Relaxed point defects in NaHo9Si6O26 (P3)

Each is one defect in a periodic cell, named by the atoms that it adds and removes. Nearby atoms may have rearranged, and its site needn't be the most stable one. Unless it was free, the lattice is the bulk crystal's, which may come from another functional.

Ho in place of one O atom (Ho28Na3O77Si18, charge -2, atomic moments summing to 0.7 μB), loosely relaxed in r2SCAN:
126
Lattice="9.2856 0 -6.7298 -4.6428 8.0415 -6.7298 4.6428 8.0415 6.7298" pbc="T T T"
Ho 4.628 8.195 -10.16
O 1.996 8.785 -9.768
O 6.425 10.007 -9.831
O 5.415 5.049 -9.6
O 6.33 7.474 -8.8
O 3.367 6.892 -8.595
Si 6.286 5.869 -8.531
O 0.697 6.713 -8.537
Si 1.973 7.715 -8.543
O 7.808 5.336 -8.433
Si 5.785 10.432 -8.379
O 4.338 9.712 -8.331
O 5.671 12.035 -8.242
O 6.959 9.985 -7.336
O 1.829 8.686 -7.242
O 5.566 5.67 -7.082
O 8.846 7.891 -7.022
Na 9.228 16.012 -6.761
Ho 0.085 5.403 -6.737
Ho 4.792 13.446 -6.704
Na 3.909 8.175 -6.579
Ho 6.738 7.775 -6.505
O 2.636 4.74 -6.352
O -0.725 7.865 -6.445
O 7.225 3.376 -6.339
O 7.234 12.845 -6.304
O 2.475 11.203 -6.167
O 9.605 3.71 -5.254
Ho 10.164 8.784 -5.273
O 5.602 9.044 -5.332
O 9.341 10.835 -5.207
Ho 5.771 0.868 -5.146
O 8.326 1.293 -5.1
Ho 2.501 2.608 -5.058
Si 8.198 2.886 -5.135
O -1.565 5.832 -5.114
Si -1.615 7.465 -5.135
O -3.029 8.188 -5.059
Ho 1.078 8.858 -5.093
O 4.885 11.673 -5.113
Ho 10.389 12.643 -5.082
O 4.657 2.712 -5.009
Ho 5.838 4.741 -4.963
Si 2.736 5.65 -4.996
O 1.329 6.496 -5.038
Ho 7.112 10.608 -5.009
Ho 1.037 12.617 -5.01
O 4.086 6.49 -4.921
O -0.111 10.68 -4.917
Si 3.472 10.837 -4.931
Si 7.328 13.705 -4.922
O 5.917 14.536 -4.917
O 8.692 14.528 -4.808
O 3.253 9.267 -4.65
O 8.137 8.575 -4.435
Si 7.637 6.769 -4.267
O -0.66 7.861 -3.884
O 2.565 4.607 -3.752
O 7.547 3.383 -3.719
O 7.157 12.631 -3.698
O 2.84 11.633 -3.63
Ho 4.984 8.062 -3.487
Ho 0.071 5.269 -3.358
Ho 4.601 13.263 -3.361
Ho 9.344 5.048 -3.304
O 1.844 1.896 -3.024
O 10.788 8.787 -2.994
O 0.786 13.503 -2.962
O 6.583 9.97 -2.907
O 5.453 5.079 -2.78
O 1.501 8.83 -2.781
O 3.536 7.023 -2.057
Ho -0.772 9.082 -2.079
Ho 8.262 8.741 -1.897
O 1.127 6.422 -1.788
Si 11.206 7.732 -1.814
O 4.309 9.708 -1.766
O 0.121 10.985 -1.752
O 1.707 15.573 -1.781
Ho 3.559 0.791 -1.746
Si 0.982 2.372 -1.711
Ho 6.748 2.737 -1.661
O 0.759 3.961 -1.678
Ho 3.543 4.64 -1.677
O 10.026 6.627 -1.715
Si 2.109 7.711 -1.738
Ho 11.402 10.701 -1.736
Ho 8.163 12.57 -1.661
Ho -1.121 12.721 -1.652
Si 1.622 13.972 -1.65
O 4.573 2.68 -1.642
Si 6.334 5.804 -1.595
O 6.369 7.423 -1.603
Si 5.719 10.453 -1.612
Ho 2.271 10.714 -1.621
O 9.23 10.715 -1.62
O 5.506 12.072 -1.63
O 3.099 13.298 -1.587
O 7.773 5.012 -1.445
O 1.96 1.956 -0.483
O 11.206 8.685 -0.497
O 2.164 8.62 -0.392
O 6.692 10.056 -0.398
O 0.715 13.503 -0.392
O 5.402 5.283 -0.337
Ho 0.103 5.56 -0.034
Na 4.614 7.994 -0.007
O 8.653 7.883 0.295
O 2.638 4.697 0.391
O 2.739 11.399 0.432
Ho 2.37 2.646 1.567
Si 7.743 7.516 1.602
O 6.312 8.203 1.634
O 5.012 11.746 1.615
Si 2.71 5.662 1.719
O 7.741 5.874 1.671
O 1.331 6.513 1.688
Si 3.602 10.893 1.721
O 4.081 6.466 1.764
O 3.739 9.319 1.855
O 8.608 8.071 2.875
O 2.552 4.617 2.975
O 2.848 11.549 3.012
Ho 4.801 8.004 3.276
O 3.323 6.962 4.702
O 4.215 9.626 4.921

Ho in place of one Na atom (Ho28Na2O78Si18, charge +2), loosely relaxed in r2SCAN:
126
Lattice="9.2856 0 -6.7298 -4.6428 8.0415 -6.7298 4.6428 8.0415 6.7298" pbc="T T T"
Ho 4.644 8.042 -13.455
Ho 4.643 8.042 -10.032
O 5.372 5.469 -9.777
O 2.052 8.696 -9.779
O 6.506 9.958 -9.779
O 7.732 5.27 -8.466
Si 6.237 5.913 -8.455
O 0.697 6.754 -8.468
O 3.372 6.872 -8.478
O 6.29 7.525 -8.476
Si 2.003 7.725 -8.457
O 4.265 9.726 -8.476
Si 5.688 10.484 -8.457
O 5.5 12.1 -8.467
O 5.415 5.236 -7.229
O 1.829 8.775 -7.23
O 6.686 10.111 -7.231
Ho 0.062 5.374 -6.764
Ho 9.248 5.403 -6.764
Ho 4.625 13.347 -6.763
Na 4.644 8.04 -6.701
O 7.449 3.432 -6.372
O 2.587 4.695 -6.367
O -0.75 7.915 -6.373
O 8.57 7.932 -6.368
O 2.773 11.494 -6.367
O 7.231 12.776 -6.373
Ho 5.73 0.804 -5.056
O 8.565 1.364 -5.051
O 4.634 2.681 -5.08
Si 8.273 2.94 -5.055
O 9.648 3.825 -5.053
Ho 5.712 4.581 -5.094
Si 2.681 5.661 -5.051
O -1.507 5.814 -5.053
O 7.671 5.889 -5.07
O 1.267 6.494 -5.068
Si -1.588 7.448 -5.055
Si 7.686 7.53 -5.052
O -3.099 7.98 -5.05
Ho 1.114 8.843 -5.095
Ho -2.168 10.721 -5.058
O 0.007 10.727 -5.078
Ho 7.102 10.695 -5.094
O 9.289 10.712 -5.081
Si 3.565 10.93 -5.052
O 4.993 11.739 -5.07
Ho 10.369 12.601 -5.055
Si 7.246 13.733 -5.054
O 5.792 14.482 -5.052
O 8.464 14.775 -5.05
O 4.035 6.5 -4.991
O 6.282 8.283 -4.994
O 3.614 9.338 -4.992
O 7.382 3.421 -3.786
O 2.518 4.656 -3.763
O 8.636 7.893 -3.764
O -0.727 7.98 -3.786
O 2.776 11.573 -3.763
O 7.278 12.72 -3.787
Ho 0.05 5.302 -3.373
Ho 9.311 5.429 -3.374
Ho 4.644 8.041 -3.423
Ho 4.569 13.389 -3.375
O 5.404 5.33 -2.997
O 1.916 8.739 -2.997
O 6.608 10.052 -2.998
O 1.939 1.973 -2.942
O 11.248 8.734 -2.941
O 0.743 13.41 -2.939
O 3.375 6.891 -1.833
O 6.274 7.517 -1.831
O 4.282 9.714 -1.829
Ho 3.593 0.774 -1.696
O -0.362 1.601 -1.734
Si 1.044 2.423 -1.668
O 4.609 2.659 -1.739
Ho 6.801 2.696 -1.7
Ho 3.58 4.58 -1.723
O 7.759 5.303 -1.72
Si 6.248 5.906 -1.724
O 0.715 6.711 -1.721
O 12.725 6.926 -1.735
Si 1.993 7.718 -1.725
Si 11.309 7.731 -1.669
Ho -1.066 8.842 -1.7
Ho 8.172 8.849 -1.723
Si 5.689 10.497 -1.724
Ho 2.178 10.692 -1.724
O 9.321 10.702 -1.739
O -0.001 10.761 -1.736
Ho 11.464 10.764 -1.695
O 5.456 12.108 -1.722
Ho -1.125 12.585 -1.697
Ho 8.193 12.584 -1.698
Si 1.579 13.967 -1.668
O 1.57 15.596 -1.735
O 0.814 4.018 -1.641
O 10.043 6.734 -1.642
O 3.076 13.369 -1.639
O 5.423 5.295 -0.466
O 1.877 8.737 -0.466
O 6.633 10.09 -0.467
O 1.834 1.881 -0.346
O 11.383 8.685 -0.346
O 0.715 13.556 -0.345
Na 4.642 8.04 -0.033
O 2.672 4.655 0.37
O 8.564 8.025 0.37
O 2.695 11.442 0.371
Ho 5.701 4.608 1.645
O 7.657 5.915 1.628
O 1.296 6.493 1.628
Ho 1.143 8.839 1.645
Ho 7.087 10.674 1.645
O 4.977 11.714 1.626
Si 2.701 5.656 1.658
O 4.045 6.517 1.73
Si 7.679 7.55 1.656
O 6.262 8.284 1.726
O 3.624 9.321 1.727
Si 3.55 10.915 1.657
O 2.593 4.673 2.966
O 8.584 7.949 2.965
O 2.754 11.501 2.966
Ho 4.644 8.043 3.235

Ho in place of one Si atom (Ho28Na3O78Si17, charge -1), loosely relaxed in r2SCAN:
126
Lattice="9.2856 0 -6.7298 -4.6428 8.0415 -6.7298 4.6428 8.0415 6.7298" pbc="T T T"
Ho 4.83 8.04 -10.158
O 6.578 9.87 -9.84
O 5.463 5.536 -9.734
O 1.807 8.827 -9.698
O 3.406 6.927 -8.755
O 5.842 12.174 -8.697
Si 5.815 10.531 -8.559
O 0.754 6.727 -8.504
Si 2.03 7.729 -8.526
O 4.349 9.859 -8.53
Ho 6.877 2.748 -8.402
Si 6.241 5.97 -8.356
O 6.331 7.583 -8.417
O 7.717 5.298 -8.349
O 6.808 10.198 -7.316
O 2.083 8.612 -7.175
O 5.36 5.349 -7.148
Ho 0.101 5.42 -6.784
Ho 4.981 13.268 -6.811
Na 4.58 8.095 -6.702
O 7.496 3.423 -6.351
O 2.557 4.835 -6.43
O -0.602 7.842 -6.418
O 8.636 7.905 -6.425
O 7.239 12.813 -6.397
O 2.359 11.079 -6.066
O -1.633 5.847 -5.225
O -2.956 8.268 -5.161
Ho -2.283 10.622 -5.185
O 4.908 11.691 -5.187
Ho 5.788 0.847 -5.088
O 4.688 2.717 -5.058
O 7.601 5.928 -5.079
Si -1.57 7.479 -5.15
Si 7.693 7.566 -5.138
O 6.3 8.343 -5.12
Ho 1.254 8.754 -5.124
Ho 7.159 10.679 -5.14
O 9.349 10.663 -5.142
Ho 10.332 12.64 -5.065
Si 8.211 2.895 -4.992
Si 2.726 5.656 -5.022
O -0.178 10.322 -4.995
Si 7.385 13.747 -5.04
O 5.941 14.53 -5.003
O 8.715 14.617 -5.045
O 8.319 1.306 -4.904
O 9.623 3.716 -4.916
Ho 5.647 4.664 -4.888
O 1.31 6.467 -4.934
O 4.077 6.512 -4.936
Si 3.509 10.865 -4.939
O 10.415 6.319 -4.791
O 3.676 9.288 -4.759
Ho 0.78 12.222 -4.778
O 2.747 4.522 -3.86
O 7.402 12.638 -3.856
O 7.344 3.52 -3.758
O -0.751 7.712 -3.758
O 8.574 7.997 -3.836
O 2.85 11.634 -3.633
Ho -0.13 5.406 -3.371
Ho 4.489 13.442 -3.414
Ho 8.986 5.347 -3.308
Ho 4.854 7.971 -3.33
O 1.869 1.857 -3.132
O 6.596 10.13 -3.083
O 0.778 13.637 -3.022
O 1.73 8.791 -2.905
O 11.039 8.849 -2.911
O 5.418 5.27 -2.744
O 3.397 6.922 -1.88
O 12.498 6.855 -1.929
O 0.061 10.805 -1.923
Si 1.022 2.413 -1.842
O 0.749 4.01 -1.849
O 6.416 7.816 -1.815
Ho -0.96 8.834 -1.809
Ho 8.269 8.962 -1.774
O 4.311 9.749 -1.808
Si 5.71 10.56 -1.791
O 9.358 10.866 -1.772
O 5.43 12.166 -1.812
Ho -1.089 12.625 -1.772
Ho 3.557 0.724 -1.734
O 4.615 2.576 -1.732
Ho 3.555 4.492 -1.679
O 0.73 6.694 -1.683
Si 1.998 7.707 -1.718
Si 11.184 7.762 -1.716
Ho 8.213 12.667 -1.712
Ho 6.803 2.684 -1.638
O 9.819 6.842 -1.642
Ho 2.21 10.709 -1.617
O 3.089 13.423 -1.633
Si 1.58 14.015 -1.641
O 1.575 15.621 -1.629
O 7.994 4.728 -1.423
Ho 6.361 5.966 -0.903
O 2.02 2.102 -0.593
O 6.706 10.283 -0.544
O 0.716 13.282 -0.48
O 1.978 8.697 -0.415
O 11.242 8.726 -0.407
Ho 0.017 5.319 -0.003
Na 13.817 8.111 -0.017
Na 4.371 8.307 0.041
O 4.867 4.9 0.066
O 2.247 4.869 0.225
O 2.713 11.433 0.419
O 8.534 8.346 0.471
O 7.75 5.91 1.191
Si 2.615 5.68 1.605
Si 7.661 7.513 1.56
O 6.169 8.073 1.565
Ho 7.144 10.68 1.572
O 5 11.811 1.628
O 3.626 6.893 1.672
Ho 1.189 8.742 1.68
Si 3.578 11.01 1.729
O 3.655 9.438 1.886
O 3.109 4.497 2.638
O 8.443 7.672 2.987
O 2.794 11.672 3.007
Ho 4.681 7.983 3.278
O 4.257 9.66 4.887

Ho in place of one Si atom (Ho28Na3O78Si17, charge -2, atomic moments summing to 0.7 μB), loosely relaxed in r2SCAN:
126
Lattice="9.2856 0 -6.7298 -4.6428 8.0415 -6.7298 4.6428 8.0415 6.7298" pbc="T T T"
Ho 4.821 8.023 -10.158
O 6.595 9.858 -9.825
O 5.463 5.501 -9.739
O 1.793 8.801 -9.687
O 3.383 6.872 -8.789
O 5.868 12.143 -8.671
O 4.359 9.798 -8.56
O 0.723 6.727 -8.493
Si 2.023 7.691 -8.527
Si 5.812 10.507 -8.547
Ho 6.856 2.731 -8.398
Si 6.231 5.933 -8.36
O 6.319 7.545 -8.413
O 7.708 5.26 -8.341
Ho 2.203 10.669 -8.328
O 6.756 10.141 -7.279
O 5.343 5.29 -7.168
O 2.106 8.567 -7.169
Ho 0.092 5.396 -6.791
Ho 4.996 13.224 -6.796
Na 9.178 0.079 -6.746
Na 4.592 8.099 -6.691
O 2.516 4.854 -6.459
O -0.609 7.878 -6.418
O 8.618 7.982 -6.413
O 7.254 12.789 -6.399
O 7.46 3.409 -6.337
O 2.346 11.01 -6.027
O -1.635 5.865 -5.227
Si -1.574 7.497 -5.157
O -2.966 8.279 -5.162
Ho -2.28 10.636 -5.168
O 9.397 10.675 -5.171
Ho 5.775 0.833 -5.08
O 4.691 2.709 -5.072
Si 2.717 5.663 -5.051
O 7.63 5.936 -5.132
Si 7.7 7.573 -5.131
O 6.284 8.308 -5.08
Ho 1.246 8.779 -5.121
Ho 7.201 10.64 -5.13
O 4.905 11.671 -5.143
Ho 10.336 12.647 -5.074
O 8.725 14.609 -5.06
Si 8.193 2.889 -4.981
O 9.617 3.684 -4.96
O 4.06 6.526 -5.007
O -0.168 10.373 -5
Si 7.406 13.718 -5.041
O 5.962 14.493 -4.97
O 8.29 1.296 -4.885
Ho 5.654 4.671 -4.919
O 1.3 6.473 -4.92
Si 3.507 10.842 -4.899
O 10.393 6.334 -4.815
Ho 0.81 12.285 -4.847
O 3.665 9.265 -4.721
O 2.786 4.525 -3.894
O 8.596 8.083 -3.863
O 7.486 12.589 -3.882
O -0.763 7.728 -3.763
O 7.327 3.522 -3.747
O 2.824 11.64 -3.625
Ho -0.146 5.427 -3.366
Ho 4.461 13.444 -3.421
Ho 4.818 7.917 -3.32
Ho 8.974 5.38 -3.24
O 1.905 1.889 -3.112
O 6.604 10.129 -3.077
O 0.784 13.645 -3.039
O 1.67 8.821 -2.898
O 11.155 8.804 -2.927
O 5.357 5.413 -2.837
O 0.796 4.049 -1.857
O 3.309 6.912 -1.916
O 12.576 6.872 -1.866
O 0.021 10.802 -1.867
O -0.362 1.665 -1.829
Si 1.051 2.448 -1.832
Ho -0.973 8.828 -1.792
Ho 8.181 8.885 -1.773
O 4.263 9.801 -1.831
Si 5.689 10.558 -1.802
O 9.347 10.781 -1.787
O 5.439 12.177 -1.85
Ho -1.087 12.637 -1.786
Ho 3.576 0.751 -1.746
O 4.644 2.607 -1.75
Ho 3.567 4.53 -1.691
O 0.657 6.739 -1.66
Si 1.944 7.732 -1.719
Si 11.234 7.752 -1.694
Ho 8.197 12.588 -1.72
Si 1.579 14.029 -1.657
O 9.906 6.8 -1.626
O 6.206 7.948 -1.635
Ho 2.183 10.735 -1.61
O 3.085 13.433 -1.643
O 1.586 15.636 -1.641
O 8.044 4.543 -1.332
Ho 6.447 5.973 -1.071
O 2.045 2.127 -0.583
O 6.688 10.338 -0.54
O 0.73 13.281 -0.495
O 1.972 8.717 -0.416
O 11.256 8.731 -0.397
O 4.942 4.942 -0.018
Ho 0.015 5.296 0.018
Na 4.413 8.289 0.014
O 2.273 4.888 0.225
O 2.779 11.486 0.395
O 8.523 8.321 0.461
O 7.73 5.902 1.22
Si 2.596 5.701 1.612
Si 7.648 7.509 1.565
O 6.177 8.117 1.623
Ho 7.148 10.681 1.573
O 3.607 6.916 1.683
Ho 1.208 8.745 1.682
Si 3.596 11.029 1.724
O 5.016 11.835 1.668
O 3.683 9.458 1.851
O 3.107 4.521 2.638
O 8.469 7.693 2.972
O 2.786 11.666 2.997
Ho 4.656 8.017 3.287

Si in place of one O atom (Ho27Na3O77Si19, charge +2), loosely relaxed in r2SCAN:
126
Lattice="9.2856 0 -6.7298 -4.6428 8.0415 -6.7298 4.6428 8.0415 6.7298" pbc="T T T"
Ho 4.713 8.013 -10.056
O 2.111 8.776 -9.815
O 5.453 5.434 -9.717
O 6.354 9.802 -9.74
O 5.645 12.199 -8.623
O 0.738 6.755 -8.549
O 3.397 6.907 -8.527
Si 2.024 7.755 -8.539
Si 6.263 5.88 -8.366
O 6.326 7.497 -8.391
Si 5.731 10.562 -8.432
Ho 8.131 12.726 -8.362
O 7.745 5.205 -8.318
O 4.294 9.883 -8.217
O 1.847 8.751 -7.264
O 6.921 10.298 -7.341
O 5.369 5.237 -7.181
Ho 0.151 5.414 -6.791
Ho 4.839 13.431 -6.778
Na 4.568 8.055 -6.717
O 8.668 7.905 -6.458
O 2.591 4.734 -6.376
O 7.191 12.873 -6.371
O -0.643 7.942 -6.339
O 7.141 3.147 -6.172
O 2.461 11.384 -6.172
O -1.577 5.769 -5.298
O 4.975 11.645 -5.316
O 7.61 5.919 -5.192
Si 7.684 7.557 -5.196
O 6.313 8.377 -5.178
Ho 1.178 8.747 -5.151
Ho 5.734 0.919 -5.114
Ho 2.434 2.663 -5.108
O 9.508 3.925 -5.128
Ho 5.665 4.605 -5.063
Si -1.584 7.396 -5.117
O -3.015 8.081 -5.062
Ho 7.077 10.687 -5.121
O 9.256 10.699 -5.12
Ho 10.372 12.603 -5.053
O 3.373 13.945 -5.11
O 4.575 2.744 -5.018
Si 8.191 2.957 -4.967
Si 2.728 5.668 -5.035
O 1.33 6.521 -5.044
O 4.082 6.51 -4.989
Si 3.521 10.919 -5.03
Si 7.315 13.781 -5.008
O 5.907 14.598 -5.013
O 8.797 1.483 -4.897
O 3.554 9.315 -4.904
O 8.667 14.603 -4.947
O 10.617 6.35 -4.76
Si -0.28 11.051 -4.049
O 8.565 7.897 -3.858
O 2.592 4.613 -3.801
O 7.159 12.695 -3.786
O 7.448 3.55 -3.653
O -0.77 7.564 -3.718
O 3.068 11.648 -3.635
Ho -0.085 5.306 -3.4
Ho 9.029 5.479 -3.373
Ho 4.795 8.064 -3.449
Ho 4.732 13.275 -3.377
O 1.78 1.845 -3.119
O 5.45 5.361 -2.968
O 1.682 8.879 -2.967
O 6.521 9.972 -3.021
O 0.81 13.618 -2.955
O 11.037 8.859 -2.932
O -0.097 10.866 -2.331
O 12.518 6.854 -1.967
O 3.376 6.987 -2.04
Ho -1.095 8.761 -1.86
Si 0.984 2.407 -1.799
O 0.797 4.014 -1.78
O 0.766 6.699 -1.782
O 6.376 7.51 -1.841
Si 1.985 7.768 -1.803
Ho 8.244 8.851 -1.751
O 4.26 9.713 -1.782
Ho 3.566 0.803 -1.687
O 4.615 2.711 -1.69
Ho 3.532 4.607 -1.735
Si 6.241 5.917 -1.661
O 9.862 6.839 -1.701
Si 11.202 7.771 -1.744
Si 5.698 10.448 -1.686
Ho 11.457 10.744 -1.653
Ho 2.273 10.757 -1.703
O 9.265 10.759 -1.733
O 5.552 12.067 -1.67
Ho 8.192 12.623 -1.696
Ho 6.812 2.735 -1.606
O 3.132 13.288 -1.594
Si 1.648 13.957 -1.6
O 1.678 15.565 -1.578
O 7.708 5.207 -1.503
O 1.988 2.03 -0.572
O 1.929 8.704 -0.473
O 0.722 13.219 -0.463
O 5.29 5.437 -0.445
O 11.262 8.672 -0.4
O 6.627 10.003 -0.442
Ho 0.139 5.486 -0.066
Na 4.545 8 0.012
Na 13.804 8.022 0.015
O 2.434 4.864 0.203
O 8.575 8.142 0.386
O 2.584 11.243 0.454
O 4.956 11.741 1.548
Ho 1.818 2.319 1.568
Ho 5.936 5.118 1.63
Ho 1.163 8.841 1.636
Si 2.711 5.523 1.657
Si 7.796 7.539 1.668
O 6.223 7.758 1.706
Si 3.567 10.878 1.7
O 3.986 6.452 1.777
O 3.705 9.29 1.843
O 2.925 4.191 2.696
O 8.588 8.127 2.946
O 2.822 11.561 3
Ho 4.743 7.967 3.357
O 4.221 9.661 4.96

Si in place of one O atom (Ho27Na3O77Si19, charge +4), loosely relaxed in r2SCAN:
126
Lattice="9.2856 0 -6.7298 -4.6428 8.0415 -6.7298 4.6428 8.0415 6.7298" pbc="T T T"
Ho 4.544 7.924 -10.14
O 5.375 5.514 -9.782
O 2.131 8.599 -9.763
O 6.956 10.134 -9.844
O 4.48 9.87 -8.832
Si 5.896 10.577 -8.588
O 5.779 12.214 -8.604
O 7.755 5.417 -8.478
Si 6.232 5.967 -8.465
O 6.255 7.596 -8.506
O 3.398 6.883 -8.379
Si 2.032 7.734 -8.368
O 0.699 6.797 -8.288
Ho 8.175 12.829 -8.257
O 6.773 10.125 -7.296
O 5.435 5.289 -7.236
O 1.924 8.864 -7.206
Ho 4.749 13.141 -6.754
Ho 9.249 5.317 -6.748
Na 4.666 8.104 -6.725
O 7.609 3.539 -6.464
O 3.091 11.49 -6.536
O 2.563 4.662 -6.362
O 8.594 7.8 -6.303
O 7.142 12.714 -6.318
O -0.732 8.299 -6.197
O -1.531 5.912 -5.229
O 1.256 6.517 -5.159
O 9.28 10.713 -5.152
O 8.826 1.488 -5.114
O 4.563 2.823 -5.092
Si 8.183 2.962 -5.058
Ho 5.634 4.669 -5.112
Si 2.658 5.666 -5.075
Ho 1.238 8.752 -5.062
Ho 7.082 10.682 -5.052
Si 3.513 10.897 -5.075
Ho 10.399 12.642 -5.075
Si 7.3 13.778 -5.076
O 5.905 14.609 -5.141
O 8.669 14.577 -5.131
Ho 5.692 0.981 -4.979
O 4 6.525 -5.045
Si -1.542 7.533 -5.01
Si 7.654 7.507 -4.995
O 6.286 8.325 -4.989
Ho 10.43 8.825 -5.017
O 3.611 9.299 -5.011
O 7.615 5.873 -4.949
O -3.016 8.14 -4.895
O 9.513 3.904 -4.8
O 4.938 11.686 -4.814
O 2.319 11.385 -4.053
O 7.011 3.118 -3.982
O 2.502 4.725 -3.749
O -0.643 7.77 -3.658
O 8.627 7.9 -3.737
Si -0.806 10.851 -3.685
O 7.185 12.835 -3.748
Ho 0.036 5.392 -3.392
Ho 4.616 7.969 -3.416
Ho 4.857 13.534 -3.362
Ho 9.246 5.635 -3.296
O 1.771 1.81 -3.23
O 5.319 5.421 -3.019
O 1.986 8.66 -2.991
O 0.691 13.6 -2.967
O 11.032 8.788 -2.851
O 6.736 10.068 -2.944
O -0.075 10.817 -2.211
O 4.259 9.818 -2.035
Si 0.948 2.385 -1.943
O 4.645 2.666 -1.794
Ho 6.851 2.699 -1.758
O 0.73 3.983 -1.802
O 7.709 5.114 -1.807
Si 6.248 5.858 -1.753
O 12.496 6.909 -1.773
O 6.355 7.466 -1.803
Si 5.701 10.504 -1.772
Ho 2.261 10.738 -1.78
O 3.118 13.183 -1.843
Ho 3.535 4.552 -1.724
O 3.412 6.929 -1.666
Si 2.014 7.727 -1.652
O 9.276 10.777 -1.672
Ho 11.451 10.781 -1.701
O 5.58 12.122 -1.729
Ho 8.182 12.627 -1.694
Si 1.668 13.917 -1.696
Ho 3.586 0.767 -1.642
O 0.759 6.696 -1.622
Ho -1.049 8.573 -1.586
Ho 8.206 8.881 -1.636
O 1.714 15.515 -1.616
Si 11.165 7.824 -1.548
O 9.836 6.863 -1.439
O 1.931 1.975 -0.708
O 5.435 5.215 -0.493
O 1.744 8.862 -0.502
O 0.825 13.179 -0.497
O 6.414 9.977 -0.419
O 11.221 8.849 -0.293
Na 13.869 8.003 -0.073
Na 4.72 8.068 0.003
Ho 4.675 13.235 -0.041
O 2.428 4.545 0.323
O 2.866 11.436 0.308
O 8.404 8.441 0.595
Ho 1.694 2.29 1.34
O 7.999 5.894 1.549
Ho 7.089 10.692 1.545
Ho 5.909 5.166 1.637
Si 2.729 5.479 1.614
O 3.986 6.441 1.618
Si 7.777 7.519 1.745
Si 3.574 10.887 1.681
O 4.979 11.729 1.703
O 6.188 7.584 1.821
O 3.611 9.284 1.779
O 1.377 6.361 1.853
O 3.075 4.357 2.856
O 2.688 11.522 2.911
O 8.644 7.884 3.07
Ho 4.631 7.949 3.332
O 4.194 9.63 4.829

Si in place of one O atom (Ho27Na3O77Si19, charge +6), loosely relaxed in r2SCAN:
126
Lattice="9.2856 0 -6.7298 -4.6428 8.0415 -6.7298 4.6428 8.0415 6.7298" pbc="T T T"
Ho 4.656 7.999 -10.18
O 2.164 8.616 -9.852
O 5.35 5.449 -9.742
O 6.935 10.426 -9.731
O 4.449 9.85 -8.744
O 6.448 7.546 -8.63
Si 5.808 10.68 -8.582
O 5.609 12.32 -8.595
O 7.686 5.145 -8.483
Si 6.27 5.927 -8.483
O 3.469 6.869 -8.495
Si 2.105 7.711 -8.49
O 0.768 6.797 -8.365
Ho -1.1 8.727 -8.413
Ho 8.178 8.843 -8.257
Ho 8.105 12.58 -8.303
O 2.084 8.798 -7.28
O 6.7 10.281 -7.255
O 5.446 5.447 -7.177
Ho 9.108 5.247 -6.78
Na 4.786 8.042 -6.805
Ho 4.624 13.251 -6.76
O 2.92 11.544 -6.496
O 7.535 3.488 -6.361
O -0.618 7.805 -6.437
O 7.128 12.714 -6.321
O 3.028 4.493 -6.198
O 8.429 8.268 -6.22
Ho 5.659 4.574 -5.156
O 1.185 6.174 -5.186
Ho 1.839 8.248 -5.219
O 5.854 14.574 -5.188
O 7.599 6.005 -5.084
O 3.753 9.324 -5.089
Si 3.397 10.864 -5.119
O 9.24 10.873 -5.051
Si 7.293 13.787 -5.093
O 8.669 14.602 -5.109
Ho 5.694 0.823 -5.042
O 8.866 1.534 -5
Si 8.24 2.991 -4.966
Si 2.681 5.513 -5.008
O 3.652 6.789 -5.033
Si 7.597 7.635 -4.99
Si -1.356 7.759 -5.015
Ho 10.318 8.956 -4.996
Ho 7.04 10.757 -5.007
Ho 10.398 12.704 -5.021
O 4.681 2.686 -4.921
O 6.201 8.394 -4.909
O -0.485 11.337 -4.928
O 9.539 4.021 -4.832
O -2.77 8.428 -4.806
O -1.442 6.158 -4.691
O 4.702 11.72 -4.667
O -0.191 8.806 -4.088
O 1.913 10.825 -4.149
Si 0.254 10.436 -3.867
O 7.167 3.374 -3.84
O 7.117 12.857 -3.754
O 8.566 7.947 -3.694
O 2.527 4.678 -3.634
Ho 0.045 5.109 -3.351
Ho 9.167 5.716 -3.354
Ho 4.652 8.043 -3.409
Ho 4.827 13.556 -3.356
O 5.191 5.573 -3.106
O 1.999 1.918 -3.049
O 0.546 13.422 -3.006
O 2.39 8.198 -2.948
O 11.194 8.644 -2.922
O 6.738 10.212 -2.866
O 0.156 10.698 -2.284
O 4.262 9.891 -1.951
O 3.01 13.146 -1.931
Si 1.025 2.292 -1.799
Ho 6.885 2.67 -1.763
O 7.622 5.249 -1.818
Si 6.137 5.922 -1.806
O 12.388 6.685 -1.759
O 6.2 7.538 -1.77
Si 1.524 13.851 -1.771
O 4.704 2.545 -1.725
O 0.711 3.882 -1.672
Ho 3.53 4.28 -1.711
O 0.432 6.839 -1.742
Si 5.703 10.609 -1.675
Ho 11.523 10.714 -1.672
Ho 8.236 12.618 -1.693
O 1.567 15.447 -1.715
Si 11.151 7.729 -1.562
Ho 8.151 8.901 -1.582
O 9.351 10.735 -1.613
Ho 2.332 10.827 -1.569
O 9.725 6.93 -1.456
Si 1.794 7.719 -1.536
O 5.56 12.222 -1.541
O 2.924 6.847 -0.719
O 5.271 5.263 -0.588
O 1.444 9.025 -0.616
O 1.966 1.894 -0.526
O 0.781 13.075 -0.524
O 6.434 9.988 -0.373
O 11.274 8.774 -0.331
Na 0.017 0.069 -0.006
Na 4.842 8.247 0.028
Ho 4.458 13.445 -0.032
O 2.332 4.588 0.252
O 2.866 11.611 0.394
O 8.297 8.379 0.649
Si 2.583 6.1 0.755
O 1.174 6.627 1.38
Ho 1.976 2.658 1.515
Ho 5.619 5.121 1.549
O 7.805 5.835 1.576
O 3.504 9.27 1.64
Ho 7.193 10.578 1.607
Si 3.606 10.87 1.677
O 5.044 11.631 1.676
O 3.778 6.343 1.758
Si 7.628 7.454 1.799
O 6.041 7.624 1.896
O 2.769 11.494 2.938
O 8.58 7.769 3.083
Ho 4.38 7.848 3.363
O 4.263 9.553 4.829
